Relaxed structures from a DFT study of an adlayer of CuCp on Al-terminated θ-CuAl2(001)

They can include metastable forms and reference structures, such as a clean host or a free molecule. Learned potentials proposed many of the starting structures, and made any amorphous part.

A slab (Al80C35Cu37H35), relaxed in rev-vdW-DF2 with the first 60 atoms held:
187
Lattice="13.5152 0 0 0 13.5152 0 0 0 27.5" pbc="T T F"
Al 2.275 0.068 6
Al 5.474 0.428 6
Al 13.447 2.275 6
Al 3.131 2.635 6
Al 7.681 2.771 6
Al 10.88 3.131 6
Al 5.338 4.978 6
Al 8.537 5.338 6
Al 13.087 5.474 6
Al 2.771 5.834 6
Al 10.744 7.681 6
Al 0.428 8.041 6
Al 4.978 8.177 6
Al 8.177 8.537 6
Al 2.635 10.384 6
Al 5.834 10.744 6
Al 10.384 10.88 6
Al 0.068 11.24 6
Al 8.041 13.087 6
Al 11.24 13.447 6
Cu 0 0 7.218
Cu 9.461 1.352 7.218
Cu 5.406 2.703 7.218
Cu 1.352 4.055 7.218
Cu 10.812 5.406 7.218
Cu 6.758 6.758 7.218
Cu 2.703 8.109 7.218
Cu 12.164 9.461 7.218
Cu 8.109 10.812 7.218
Cu 4.055 12.164 7.218
Al 3.987 0.924 8.435
Al 7.186 1.284 8.435
Al 11.736 1.419 8.435
Al 1.419 1.779 8.435
Al 9.393 3.627 8.435
Al 12.591 3.987 8.435
Al 3.627 4.122 8.435
Al 6.826 4.482 8.435
Al 1.284 6.33 8.435
Al 4.482 6.69 8.435
Al 9.033 6.826 8.435
Al 12.232 7.186 8.435
Al 6.69 9.033 8.435
Al 9.889 9.393 8.435
Al 0.924 9.529 8.435
Al 4.122 9.889 8.435
Al 12.096 11.736 8.435
Al 1.779 12.096 8.435
Al 6.33 12.232 8.435
Al 9.529 12.591 8.435
Cu 0 0 9.653
Cu 9.461 1.352 9.653
Cu 5.406 2.703 9.653
Cu 1.352 4.055 9.653
Cu 10.812 5.406 9.653
Cu 6.758 6.758 9.653
Cu 2.703 8.109 9.653
Cu 12.164 9.461 9.653
Cu 8.109 10.812 9.653
Cu 4.055 12.164 9.653
Al 10.916 3.092 10.727
Al 7.948 13.096 10.748
Al 2.273 0.103 10.786
Al 3.133 2.631 10.842
Al 7.702 2.807 10.831
Al 8.529 5.33 10.793
Al 10.7 7.702 10.766
Al 0.414 7.991 10.756
Al 4.98 8.219 10.781
Al 8.153 8.553 10.832
Al 5.805 10.752 10.831
Al 10.367 10.921 10.81
Al 0.128 11.24 10.846
Al 11.238 13.474 10.834
Al 5.402 0.438 10.858
Al 13.45 2.293 10.886
Al 5.3 4.998 10.862
Al 13.103 5.439 10.899
Al 2.761 5.824 10.876
Al 2.614 10.363 10.922
Cu 13.49 0.074 12.105
Cu 9.433 1.349 12.071
Cu 10.778 5.309 12.062
Cu 6.786 6.769 12.114
Cu 2.713 8.099 12.055
Cu 12.122 9.478 12.086
Cu 8.06 10.815 12.124
Cu 3.983 12.122 12.101
Cu 5.439 2.741 12.168
Cu 1.358 4.013 12.168
Al 7.126 1.084 12.951
Al 7.062 4.489 12.992
Al 12.023 11.742 13.006
Al 3.825 1.041 13.132
Al 9.066 6.929 13.074
Al 12.232 7.237 13.06
Al 6.517 9.067 13.075
Al 0.815 9.348 13.113
Al 9.855 9.395 13.092
Al 9.359 12.63 13.092
Al 3.71 4.158 13.221
Al 4.557 6.845 13.158
Al 1.406 6.456 13.263
Al 6.251 11.975 13.328
Al 1.794 12.504 13.253
Al 11.626 0.985 13.425
Al 10.251 3.232 13.402
Al 3.968 9.849 13.383
Al 1.18 1.855 13.516
Al 12.768 4.302 13.527
Cu 10.796 5.664 14.426
Cu 4.095 12.369 14.522
Cu 1.584 4.44 14.635
C 7.918 4.381 14.922
C 1.361 10.163 14.87
Cu 6.015 0.323 14.971
H 8.281 2.135 15.01
Cu 10.877 12.538 14.963
Cu 13.198 6.26 15.096
C 2.825 9.771 15.124
C 1.356 11.686 15.091
C 8.678 3.139 15.157
Cu 3.897 5.677 15.177
H 6.901 4.389 15.36
H 0.391 12.102 15.421
C 8.788 5.434 15.504
H 2.938 8.733 15.456
H 12.127 8.787 15.52
H 0.713 9.701 15.643
H 1.309 0.656 15.724
C 0.959 1.69 15.696
H 8.45 6.442 15.734
C 9.842 3.421 15.874
H 5.654 2.722 16.025
C 3.349 10.825 16.02
C 2.508 11.924 16.006
H 12.293 1.401 16.126
H 2.929 2.75 16.09
C 1.842 2.79 16.086
C 9.911 4.834 16.129
H 9.742 9.956 16.07
C 13.17 2.037 16.219
H 10.563 2.687 16.227
H 8.212 12.182 16.226
H 6.664 6.893 16.328
C 12.211 8.032 16.302
C 10.083 10.945 16.368
C 9.277 12.117 16.436
H 3.764 0.889 16.468
C 5.825 1.762 16.506
H 4.421 8.289 16.471
C 5.709 6.487 16.645
H 0.927 7.851 16.573
C 4.81 0.765 16.723
C 1.054 3.769 16.725
C 4.496 7.228 16.675
H 4.232 10.72 16.654
H 2.598 12.783 16.67
C 13.221 3.284 16.806
C 13.447 7.471 16.806
C 11.405 11.289 16.771
H 10.568 5.313 16.857
H 12.243 10.604 16.861
C 10.103 13.19 16.897
H 9.767 0.687 17.105
C 5.444 5.184 17.116
H 10.121 7.918 17.086
C 11.418 12.673 17.106
H 1.42 4.66 17.224
C 3.467 6.372 17.172
C 11.173 7.654 17.188
C 6.96 1.373 17.274
H 12.399 3.841 17.25
H 6.169 4.393 17.283
H 7.889 1.932 17.353
C 4.06 5.098 17.423
H 2.446 6.665 17.398
H 12.27 13.222 17.499
C 5.348 13.305 17.618
C 6.657 0.171 17.949
H 3.566 4.231 17.854
C 13.114 6.759 17.998
H 4.821 12.432 17.999
C 11.731 6.877 18.221
H 7.336 13.135 18.596
H 0.305 6.245 18.65
H 11.183 6.437 19.054

A slab (Al80C40Cu38H40), relaxed in rev-vdW-DF2 with the first 60 atoms held:
198
Lattice="13.5152 0 0 0 13.5152 0 0 0 27.5" pbc="T T F"
Al 2.275 0.068 6
Al 5.474 0.428 6
Al 13.447 2.275 6
Al 3.131 2.635 6
Al 7.681 2.771 6
Al 10.88 3.131 6
Al 5.338 4.978 6
Al 8.537 5.338 6
Al 13.087 5.474 6
Al 2.771 5.834 6
Al 10.744 7.681 6
Al 0.428 8.041 6
Al 4.978 8.177 6
Al 8.177 8.537 6
Al 2.635 10.384 6
Al 5.834 10.744 6
Al 10.384 10.88 6
Al 0.068 11.24 6
Al 8.041 13.087 6
Al 11.24 13.447 6
Cu 0 0 7.218
Cu 9.461 1.352 7.218
Cu 5.406 2.703 7.218
Cu 1.352 4.055 7.218
Cu 10.812 5.406 7.218
Cu 6.758 6.758 7.218
Cu 2.703 8.109 7.218
Cu 12.164 9.461 7.218
Cu 8.109 10.812 7.218
Cu 4.055 12.164 7.218
Al 3.987 0.924 8.435
Al 7.186 1.284 8.435
Al 11.736 1.419 8.435
Al 1.419 1.779 8.435
Al 9.393 3.627 8.435
Al 12.591 3.987 8.435
Al 3.627 4.122 8.435
Al 6.826 4.482 8.435
Al 1.284 6.33 8.435
Al 4.482 6.69 8.435
Al 9.033 6.826 8.435
Al 12.232 7.186 8.435
Al 6.69 9.033 8.435
Al 9.889 9.393 8.435
Al 0.924 9.529 8.435
Al 4.122 9.889 8.435
Al 12.096 11.736 8.435
Al 1.779 12.096 8.435
Al 6.33 12.232 8.435
Al 9.529 12.591 8.435
Cu 0 0 9.653
Cu 9.461 1.352 9.653
Cu 5.406 2.703 9.653
Cu 1.352 4.055 9.653
Cu 10.812 5.406 9.653
Cu 6.758 6.758 9.653
Cu 2.703 8.109 9.653
Cu 12.164 9.461 9.653
Cu 8.109 10.812 9.653
Cu 4.055 12.164 9.653
Al 2.296 0.109 10.81
Al 5.537 0.397 10.782
Al 13.383 2.301 10.752
Al 10.845 3.133 10.826
Al 5.377 4.984 10.816
Al 13.083 5.494 10.837
Al 2.82 5.814 10.769
Al 10.7 7.675 10.805
Al 0.411 8.014 10.809
Al 4.96 8.199 10.82
Al 5.809 10.733 10.769
Al 0.128 11.22 10.806
Al 8.057 13.058 10.83
Al 11.199 13.356 10.81
Al 3.152 2.667 10.88
Al 7.722 2.846 10.862
Al 8.186 8.528 10.851
Al 2.659 10.378 10.899
Al 10.346 10.831 10.942
Al 8.52 5.387 10.969
Cu 9.434 1.28 12.123
Cu 1.425 4.119 12.113
Cu 10.763 5.358 12.122
Cu 6.73 6.799 12.118
Cu 2.691 8.096 12.077
Cu 12.127 9.453 12.086
Cu 8.077 10.799 12.053
Cu 3.999 12.151 12.12
Cu 13.501 13.512 12.065
Cu 5.467 2.779 12.161
Al 4.088 0.989 13.002
Al 7.096 1.171 13.045
Al 11.747 1.419 13.029
Al 4.32 6.499 13.011
Al 0.928 9.586 13.02
Al 1.263 1.882 13.063
Al 12.736 3.999 13.132
Al 1.229 6.411 13.104
Al 12.044 7.172 13.149
Al 6.614 9.103 13.054
Al 12.153 11.724 13.054
Al 9.745 3.404 13.328
Al 9.774 9.386 13.329
Al 4.069 9.877 13.308
Al 6.223 11.82 13.278
Al 6.473 4.67 13.39
Al 9.019 6.827 13.368
Al 1.891 12.744 13.415
Al 8.967 12.692 13.425
Al 3.578 3.929 13.458
Cu 12.242 9.126 14.512
Cu 11.304 5.27 14.621
Cu 6.069 7.236 14.555
Cu 4.292 12.661 14.63
C 1.555 10.303 14.815
Cu 2.763 1.309 14.944
C 10.041 11.934 14.941
C 7.677 4.69 15.033
C 11.581 11.951 14.992
Cu 12.045 2.696 15.108
C 8.819 3.655 15.117
C 3.014 9.874 15.063
C 9.708 10.442 15.138
Cu 6.777 13.316 15.087
C 8.44 6.03 15.184
Cu 13.376 6.764 15.167
C 1.536 11.804 15.17
H 2.588 5.043 15.301
H 12.011 12.908 15.322
H 3.09 8.837 15.416
H 8.515 2.659 15.459
C 2.994 4.048 15.528
H 0.911 9.752 15.53
H 8.698 10.228 15.515
H 0.595 12.181 15.591
H 0.982 3.031 15.691
H 7.868 6.836 15.677
H 9.677 12.495 15.821
C 2.045 3.009 15.937
H 7.031 4.563 15.931
H 6.477 9.841 15.915
C 11.908 10.793 15.882
C 9.847 4.317 15.986
C 9.629 5.687 16
C 10.817 9.943 15.975
C 3.555 10.889 15.99
C 2.721 11.987 16.062
H 4.503 8.022 16.286
C 4.11 3.94 16.446
H 4.981 4.591 16.426
H 13.36 1.116 16.462
H 6.435 2.244 16.504
C 5.563 7.835 16.466
C 6.556 8.907 16.471
H 12.811 10.714 16.489
H 8.867 1.067 16.641
H 2.559 6.95 16.599
H 10.743 9.073 16.629
H 4.434 10.718 16.608
C 6.631 1.198 16.724
H 10.492 3.778 16.69
H 10.128 6.403 16.654
H 10.825 0.288 16.764
C 7.912 0.573 16.791
H 0.869 4.859 16.771
C 1.5 7.009 16.841
H 2.795 12.78 16.809
C 12.55 1.736 16.868
C 0.606 5.897 16.914
C 5.654 0.207 17.043
C 2.633 2.276 16.992
H 4.59 0.381 17.14
C 11.251 1.185 17.203
C 7.721 12.727 17.168
C 3.902 2.878 17.3
C 0.807 8.156 17.315
H 8.498 11.987 17.345
C 6.337 12.504 17.323
C 12.861 6.383 17.374
C 7.551 8.569 17.386
C 5.993 6.894 17.475
H 1.242 9.143 17.456
H 2.121 1.525 17.595
H 12.008 5.756 17.621
C 13.003 7.776 17.632
H 8.446 9.151 17.604
H 5.893 11.567 17.644
C 12.774 2.816 17.803
H 5.428 6.026 17.805
H 0.172 3.392 17.907
C 7.197 7.334 18.006
H 4.581 2.542 18.08
H 12.239 8.427 18.052
C 10.711 1.932 18.249
C 11.649 2.936 18.616
H 9.734 1.782 18.705
H 7.78 6.821 18.771
H 11.512 3.674 19.405

A slab (Al80C40Cu38H40), relaxed in rev-vdW-DF2 with the first 60 atoms held:
198
Lattice="13.5152 0 0 0 13.5152 0 0 0 27.5" pbc="T T F"
Al 2.275 0.068 6
Al 5.474 0.428 6
Al 13.447 2.275 6
Al 3.131 2.635 6
Al 7.681 2.771 6
Al 10.88 3.131 6
Al 5.338 4.978 6
Al 8.537 5.338 6
Al 13.087 5.474 6
Al 2.771 5.834 6
Al 10.744 7.681 6
Al 0.428 8.041 6
Al 4.978 8.177 6
Al 8.177 8.537 6
Al 2.635 10.384 6
Al 5.834 10.744 6
Al 10.384 10.88 6
Al 0.068 11.24 6
Al 8.041 13.087 6
Al 11.24 13.447 6
Cu 0 0 7.218
Cu 9.461 1.352 7.218
Cu 5.406 2.703 7.218
Cu 1.352 4.055 7.218
Cu 10.812 5.406 7.218
Cu 6.758 6.758 7.218
Cu 2.703 8.109 7.218
Cu 12.164 9.461 7.218
Cu 8.109 10.812 7.218
Cu 4.055 12.164 7.218
Al 3.987 0.924 8.435
Al 7.186 1.284 8.435
Al 11.736 1.419 8.435
Al 1.419 1.779 8.435
Al 9.393 3.627 8.435
Al 12.591 3.987 8.435
Al 3.627 4.122 8.435
Al 6.826 4.482 8.435
Al 1.284 6.33 8.435
Al 4.482 6.69 8.435
Al 9.033 6.826 8.435
Al 12.232 7.186 8.435
Al 6.69 9.033 8.435
Al 9.889 9.393 8.435
Al 0.924 9.529 8.435
Al 4.122 9.889 8.435
Al 12.096 11.736 8.435
Al 1.779 12.096 8.435
Al 6.33 12.232 8.435
Al 9.529 12.591 8.435
Cu 0 0 9.653
Cu 9.461 1.352 9.653
Cu 5.406 2.703 9.653
Cu 1.352 4.055 9.653
Cu 10.812 5.406 9.653
Cu 6.758 6.758 9.653
Cu 2.703 8.109 9.653
Cu 12.164 9.461 9.653
Cu 8.109 10.812 9.653
Cu 4.055 12.164 9.653
Al 5.498 0.432 10.762
Al 13.46 2.268 10.842
Al 7.707 2.783 10.839
Al 10.906 3.124 10.81
Al 5.275 5.032 10.834
Al 13.091 5.516 10.787
Al 10.752 7.67 10.85
Al 0.426 8.019 10.803
Al 4.962 8.183 10.829
Al 8.217 8.549 10.772
Al 2.644 10.403 10.833
Al 5.809 10.723 10.827
Al 0.105 11.224 10.806
Al 8.011 13.11 10.774
Al 11.241 13.401 10.84
Al 3.126 2.568 10.852
Al 8.525 5.337 10.867
Al 2.75 5.882 10.917
Al 10.377 10.843 10.873
Al 2.26 0.062 10.958
Cu 2.681 8.177 12.041
Cu 9.485 1.337 12.11
Cu 5.442 2.763 12.057
Cu 1.381 4.051 12.07
Cu 10.734 5.439 12.118
Cu 12.126 9.398 12.065
Cu 8.085 10.857 12.1
Cu 4.023 12.158 12.128
Cu 13.505 13.5 12.134
Cu 6.721 6.802 12.172
Al 3.653 4.165 13.036
Al 9.06 7.142 13.047
Al 6.653 9.16 13.043
Al 4.316 0.912 13.142
Al 11.745 1.495 13.102
Al 12.547 4.132 13.062
Al 6.919 4.51 13.061
Al 0.835 9.504 13.089
Al 6.479 12.486 13.066
Al 9.541 12.591 13.059
Al 1.28 6.507 13.241
Al 12.237 11.672 13.161
Al 7.291 1.577 13.328
Al 9.551 3.552 13.259
Al 12.146 7.143 13.308
Al 1.046 1.873 13.402
Al 4.593 7.378 13.449
Al 9.922 9.673 13.392
Al 1.762 12.24 13.448
Al 3.508 9.977 13.477
Cu 1.073 4.225 14.441
Cu 4.493 11.965 14.521
Cu 12.229 9.541 14.567
C 3.789 6.322 14.949
C 2.08 1.177 15.02
C 3.615 1.3 14.991
Cu 7.849 3.431 15.044
C 3.854 4.787 14.987
Cu 5.292 9.499 15.031
Cu 10.677 11.578 15.018
Cu 12.519 2.822 15.103
C 2.288 6.596 15.133
Cu 1.468 10.359 15.244
H 3.998 2.289 15.259
H 4.828 4.386 15.289
H 12.308 5.798 15.332
C 1.861 13.194 15.299
H 9.659 5.866 15.437
C 11.725 6.729 15.367
H 9.985 0.947 15.461
H 2.031 7.614 15.466
C 10.339 6.661 15.745
H 8.1 9.763 15.773
H 0.914 12.978 15.813
C 4.093 0.191 15.867
H 1.682 1.751 15.882
C 2.719 4.417 15.88
H 4.304 6.692 15.86
C 10.163 0.016 15.997
C 1.831 5.482 15.987
H 8.12 12.611 16.046
C 12.281 7.88 16.079
C 3.08 12.784 16.051
C 7.122 9.618 16.225
H 6.922 7.382 16.259
H 13.345 8 16.271
C 9.169 12.556 16.325
H 12.358 0.08 16.441
H 5.044 0.203 16.404
H 2.644 3.506 16.475
C 6.504 8.357 16.504
C 11.404 13.083 16.528
H 5.365 2.673 16.551
C 10.055 7.698 16.628
C 6.384 3.016 16.697
H 0.977 5.503 16.67
C 6.244 10.643 16.696
H 6.439 11.711 16.7
H 7.54 1.095 16.795
C 7.532 2.18 16.819
C 11.242 8.441 16.845
H 3.089 11.971 16.776
C 6.8 4.366 16.874
H 6.152 5.239 16.867
H 13.368 10.029 16.882
H 11.43 1.933 17.074
C 12.261 2.641 17.113
C 8.656 3.019 17.083
C 8.199 4.364 17.122
H 9.088 7.919 17.075
C 5.259 8.61 17.143
C 9.796 11.523 17.075
C 0.89 10.162 17.215
C 11.177 11.854 17.203
H 9.667 2.688 17.29
H 11.165 4.616 17.286
C 5.096 10.014 17.259
H 8.809 5.233 17.352
C 12.053 4.026 17.499
H 4.546 7.874 17.506
H 1.549 7.997 17.53
H 11.348 9.272 17.535
H 9.3 10.66 17.509
H 0.429 1.241 17.704
C 0.01 2.247 17.715
H 4.251 10.502 17.735
H 11.928 11.308 17.767
C 1.584 9.037 17.852
H 0.738 12.304 17.954
C 1.159 11.307 18.077
C 13.149 4.442 18.243
C 0.542 3.345 18.374
H 13.284 5.433 18.678
H 1.487 3.368 18.917
C 2.266 9.504 18.952
C 2.005 10.912 19.093
H 2.898 8.912 19.614
H 2.393 11.551 19.885

A slab (Al80C40Cu38H40), relaxed in rev-vdW-DF2 with the first 60 atoms held:
198
Lattice="13.5152 0 0 0 13.5152 0 0 0 27.5" pbc="T T F"
Al 2.275 0.068 6
Al 5.474 0.428 6
Al 13.447 2.275 6
Al 3.131 2.635 6
Al 7.681 2.771 6
Al 10.88 3.131 6
Al 5.338 4.978 6
Al 8.537 5.338 6
Al 13.087 5.474 6
Al 2.771 5.834 6
Al 10.744 7.681 6
Al 0.428 8.041 6
Al 4.978 8.177 6
Al 8.177 8.537 6
Al 2.635 10.384 6
Al 5.834 10.744 6
Al 10.384 10.88 6
Al 0.068 11.24 6
Al 8.041 13.087 6
Al 11.24 13.447 6
Cu 0 0 7.218
Cu 9.461 1.352 7.218
Cu 5.406 2.703 7.218
Cu 1.352 4.055 7.218
Cu 10.812 5.406 7.218
Cu 6.758 6.758 7.218
Cu 2.703 8.109 7.218
Cu 12.164 9.461 7.218
Cu 8.109 10.812 7.218
Cu 4.055 12.164 7.218
Al 3.987 0.924 8.435
Al 7.186 1.284 8.435
Al 11.736 1.419 8.435
Al 1.419 1.779 8.435
Al 9.393 3.627 8.435
Al 12.591 3.987 8.435
Al 3.627 4.122 8.435
Al 6.826 4.482 8.435
Al 1.284 6.33 8.435
Al 4.482 6.69 8.435
Al 9.033 6.826 8.435
Al 12.232 7.186 8.435
Al 6.69 9.033 8.435
Al 9.889 9.393 8.435
Al 0.924 9.529 8.435
Al 4.122 9.889 8.435
Al 12.096 11.736 8.435
Al 1.779 12.096 8.435
Al 6.33 12.232 8.435
Al 9.529 12.591 8.435
Cu 0 0 9.653
Cu 9.461 1.352 9.653
Cu 5.406 2.703 9.653
Cu 1.352 4.055 9.653
Cu 10.812 5.406 9.653
Cu 6.758 6.758 9.653
Cu 2.703 8.109 9.653
Cu 12.164 9.461 9.653
Cu 8.109 10.812 9.653
Cu 4.055 12.164 9.653
Al 2.291 0.074 10.817
Al 5.505 0.419 10.848
Al 3.1 2.611 10.78
Al 10.908 3.124 10.807
Al 5.334 4.966 10.823
Al 8.485 5.243 10.794
Al 2.785 5.814 10.823
Al 10.753 7.686 10.805
Al 0.408 7.972 10.842
Al 8.22 8.541 10.782
Al 2.629 10.401 10.812
Al 10.443 10.935 10.782
Al 13.423 2.273 10.854
Al 7.63 2.734 10.931
Al 13.041 5.475 10.925
Al 5.025 8.267 10.86
Al 0.049 11.243 10.869
Al 8.033 13.085 10.853
Al 11.257 13.497 10.874
Al 5.896 10.784 10.997
Cu 10.752 5.414 12.043
Cu 0 0.009 12.076
Cu 9.42 1.368 12.055
Cu 5.368 2.689 12.061
Cu 1.254 4.069 12.114
Cu 6.729 6.75 12.13
Cu 2.708 8.106 12.1
Cu 12.196 9.436 12.114
Cu 8.23 10.831 12.07
Cu 4.122 12.166 12.167
Al 9.001 6.843 12.991
Al 3.941 0.982 13.115
Al 9.51 3.597 13.113
Al 4.412 6.633 13.057
Al 0.954 9.545 13.084
Al 1.789 12.097 13.116
Al 1.383 1.779 13.235
Al 3.581 3.911 13.171
Al 1.38 6.349 13.186
Al 3.96 9.922 13.195
Al 9.621 12.579 13.154
Al 11.783 1.375 13.346
Al 12.448 4.027 13.331
Al 7.14 8.939 13.26
Al 10.035 9.691 13.264
Al 7.053 1.316 13.359
Al 6.298 4.615 13.382
Al 11.642 7.376 13.395
Al 12.324 11.608 13.407
Al 6.484 12.226 13.355
Cu 9.524 1.211 14.436
Cu 1.515 4.002 14.503
Cu 0.178 13.459 14.541
Cu 3.691 12.557 14.652
C 7.248 3.877 14.981
C 8.78 3.972 15.001
C 12.534 6.568 14.988
Cu 9.574 8.074 15.001
C 4.814 9.574 15.019
C 6.349 9.629 14.951
C 12.253 5.058 15.134
Cu 4.138 5.297 15.096
C 0.556 6.629 15.052
Cu 0.668 10.961 15.103
C 6.643 11.131 15.131
Cu 11.114 12.959 15.113
C 6.995 2.378 15.192
H 9.172 4.959 15.275
H 0.948 7.587 15.414
H 4.409 8.614 15.377
H 11.251 4.812 15.508
H 7.649 11.388 15.495
H 6.009 2.118 15.604
H 6.754 9.062 15.813
C 4.448 10.749 15.846
C 9.202 2.838 15.866
H 6.86 4.428 15.867
C 0.901 5.478 15.949
H 12.136 7.073 15.896
C 5.511 11.627 15.928
C 8.163 1.919 15.973
C 13.358 4.585 15.985
H 2.21 8.828 16.168
H 12.993 9.081 16.219
C 0.821 0.998 16.388
C 1.914 1.923 16.376
H 10.142 2.778 16.419
H 1.821 3.004 16.432
H 7.662 6.971 16.419
H 3.506 10.797 16.387
C 3.111 1.223 16.486
H 5.548 12.542 16.526
C 1.376 13.204 16.515
C 2.82 13.344 16.53
H 8.184 1.04 16.621
H 13.296 1.262 16.588
H 4.1 1.673 16.564
H 13.291 3.711 16.637
H 1.73 5.48 16.648
H 10.508 10.972 16.617
C 8.662 7.277 16.722
C 0.196 9.723 16.738
H 3.163 6.896 16.916
C 1.619 9.434 16.852
H 8.48 9.526 16.919
C 4.02 6.226 16.994
C 9.097 8.63 16.978
C 10.357 11.976 17.009
H 0.872 12.35 16.981
H 3.43 12.632 17.084
C 3.973 4.793 17.209
H 12.451 12.743 17.194
C 11.389 12.972 17.196
H 3.081 4.18 17.296
H 9.61 5.323 17.285
C 9.657 6.41 17.274
C 5.321 6.657 17.391
H 5.667 7.69 17.377
C 5.235 4.403 17.734
C 10.344 8.545 17.668
H 8.253 11.902 17.75
C 9.203 12.431 17.683
C 10.674 7.192 17.847
C 6.047 5.543 17.85
C 13.36 10.427 17.946
C 10.82 0.502 17.998
H 5.514 3.387 18.011
H 10.921 9.387 18.032
C 2.085 9.984 18.049
H 7.07 5.559 18.22
H 12.367 10.768 18.218
C 9.503 0.154 18.304
H 11.571 6.818 18.339
H 11.354 1.381 18.36
H 3.108 9.936 18.42
C 0.988 10.59 18.721
H 8.816 0.741 18.912
H 1.036 11.097 19.683

A slab (Al80C40Cu38H40), relaxed in rev-vdW-DF2 with the first 60 atoms held:
198
Lattice="13.5152 0 0 0 13.5152 0 0 0 27.5" pbc="T T F"
Al 2.275 0.068 6
Al 5.474 0.428 6
Al 13.447 2.275 6
Al 3.131 2.635 6
Al 7.681 2.771 6
Al 10.88 3.131 6
Al 5.338 4.978 6
Al 8.537 5.338 6
Al 13.087 5.474 6
Al 2.771 5.834 6
Al 10.744 7.681 6
Al 0.428 8.041 6
Al 4.978 8.177 6
Al 8.177 8.537 6
Al 2.635 10.384 6
Al 5.834 10.744 6
Al 10.384 10.88 6
Al 0.068 11.24 6
Al 8.041 13.087 6
Al 11.24 13.447 6
Cu 0 0 7.218
Cu 9.461 1.352 7.218
Cu 5.406 2.703 7.218
Cu 1.352 4.055 7.218
Cu 10.812 5.406 7.218
Cu 6.758 6.758 7.218
Cu 2.703 8.109 7.218
Cu 12.164 9.461 7.218
Cu 8.109 10.812 7.218
Cu 4.055 12.164 7.218
Al 3.987 0.924 8.435
Al 7.186 1.284 8.435
Al 11.736 1.419 8.435
Al 1.419 1.779 8.435
Al 9.393 3.627 8.435
Al 12.591 3.987 8.435
Al 3.627 4.122 8.435
Al 6.826 4.482 8.435
Al 1.284 6.33 8.435
Al 4.482 6.69 8.435
Al 9.033 6.826 8.435
Al 12.232 7.186 8.435
Al 6.69 9.033 8.435
Al 9.889 9.393 8.435
Al 0.924 9.529 8.435
Al 4.122 9.889 8.435
Al 12.096 11.736 8.435
Al 1.779 12.096 8.435
Al 6.33 12.232 8.435
Al 9.529 12.591 8.435
Cu 0 0 9.653
Cu 9.461 1.352 9.653
Cu 5.406 2.703 9.653
Cu 1.352 4.055 9.653
Cu 10.812 5.406 9.653
Cu 6.758 6.758 9.653
Cu 2.703 8.109 9.653
Cu 12.164 9.461 9.653
Cu 8.109 10.812 9.653
Cu 4.055 12.164 9.653
Al 5.485 0.435 10.766
Al 13.459 2.281 10.833
Al 7.71 2.783 10.841
Al 10.92 3.139 10.813
Al 5.287 5.024 10.84
Al 13.096 5.507 10.785
Al 0.421 8.025 10.836
Al 4.96 8.173 10.824
Al 8.229 8.542 10.785
Al 2.615 10.404 10.804
Al 5.792 10.719 10.822
Al 10.374 10.864 10.849
Al 0.096 11.237 10.823
Al 7.995 13.122 10.764
Al 3.126 2.566 10.851
Al 8.538 5.342 10.881
Al 2.763 5.876 10.916
Al 10.771 7.672 10.859
Al 11.244 13.422 10.862
Al 2.25 0.064 10.957
Cu 2.658 8.152 12.038
Cu 13.498 0 12.141
Cu 9.501 1.349 12.108
Cu 5.445 2.748 12.058
Cu 1.392 4.067 12.071
Cu 10.764 5.459 12.136
Cu 12.147 9.42 12.061
Cu 8.049 10.87 12.081
Cu 4.021 12.193 12.113
Cu 6.737 6.791 12.173
Al 3.668 4.131 13.046
Al 6.636 9.146 13.02
Al 11.793 1.593 13.087
Al 6.921 4.495 13.069
Al 9.081 7.092 13.086
Al 12.169 11.701 13.142
Al 6.441 12.445 13.084
Al 9.482 12.612 13.053
Al 4.418 0.889 13.219
Al 9.539 3.566 13.232
Al 12.602 4.265 13.167
Al 0.85 9.524 13.187
Al 7.307 1.553 13.323
Al 1.161 1.868 13.333
Al 1.309 6.485 13.286
Al 9.835 9.651 13.303
Al 3.659 9.955 13.285
Al 12.188 7.16 13.375
Al 4.591 7.32 13.418
Al 1.76 12.213 13.438
Cu 1.164 4.194 14.462
Cu 12.011 9.528 14.491
Cu 4.378 11.907 14.537
C 2.146 1.175 14.987
Cu 7.864 3.396 15.049
C 3.928 4.756 14.989
C 3.832 6.287 14.956
Cu 5.267 9.49 14.999
Cu 10.591 11.62 14.995
C 3.684 1.223 15.062
Cu 12.603 2.834 15.133
C 2.33 6.533 15.174
Cu 2.056 10.28 15.204
H 4.919 4.373 15.264
C 1.824 13.217 15.268
H 10.28 1.028 15.396
H 4.1 2.184 15.38
H 10.681 5.298 15.376
H 2.076 7.54 15.53
H 8.134 9.515 15.604
C 10.804 6.331 15.694
H 13.009 6.575 15.742
C 12.029 7.049 15.69
H 0.838 13.04 15.718
H 1.722 1.784 15.813
H 8.105 13.004 15.766
C 4.055 0.073 15.936
C 2.821 4.361 15.904
H 4.361 6.667 15.855
C 10.257 0.094 15.952
C 1.915 5.406 16.036
C 7.165 9.475 16.095
C 2.974 12.732 16.08
C 9.795 7.169 16.206
H 6.742 7.274 16.177
C 9.1 12.792 16.151
H 8.747 6.908 16.311
C 11.754 8.37 16.254
C 6.445 8.287 16.431
H 13.202 11.019 16.425
H 4.975 0.028 16.524
H 2.771 3.445 16.494
H 6.696 11.633 16.518
C 10.376 8.387 16.58
C 6.412 10.588 16.578
C 11.35 12.988 16.612
H 12.37 13.357 16.645
H 5.359 2.87 16.69
H 1.086 5.404 16.749
H 0.997 8.648 16.684
H 7.343 1.063 16.819
C 7.465 2.141 16.833
C 6.416 3.099 16.773
H 12.503 8.968 16.779
H 2.901 11.944 16.836
C 6.988 4.392 16.927
C 8.69 2.844 17.041
H 6.435 5.327 16.96
C 9.48 11.691 16.969
H 11.565 1.88 17.099
C 12.421 2.558 17.144
C 8.391 4.231 17.103
C 5.261 8.668 17.115
H 9.859 9.213 17.054
C 1.345 9.616 17.055
C 0.487 10.789 17.125
H 9.666 2.399 17.198
C 5.242 10.086 17.21
C 10.866 11.807 17.248
H 9.107 5.02 17.3
H 8.811 10.935 17.362
H 11.387 4.537 17.528
H 4.505 7.995 17.509
H 0.57 1.073 17.561
C 0.177 2.083 17.671
C 12.266 3.91 17.655
H 4.468 10.669 17.7
H 11.454 11.138 17.871
C 2.194 9.684 18.221
C 0.863 11.545 18.227
C 0.762 3.108 18.397
C 13.396 4.235 18.39
H 2.883 8.906 18.541
H 0.441 12.504 18.528
H 1.725 3.062 18.907
H 0.058 5.182 18.901
C 1.913 10.855 18.909
H 2.394 11.188 19.828
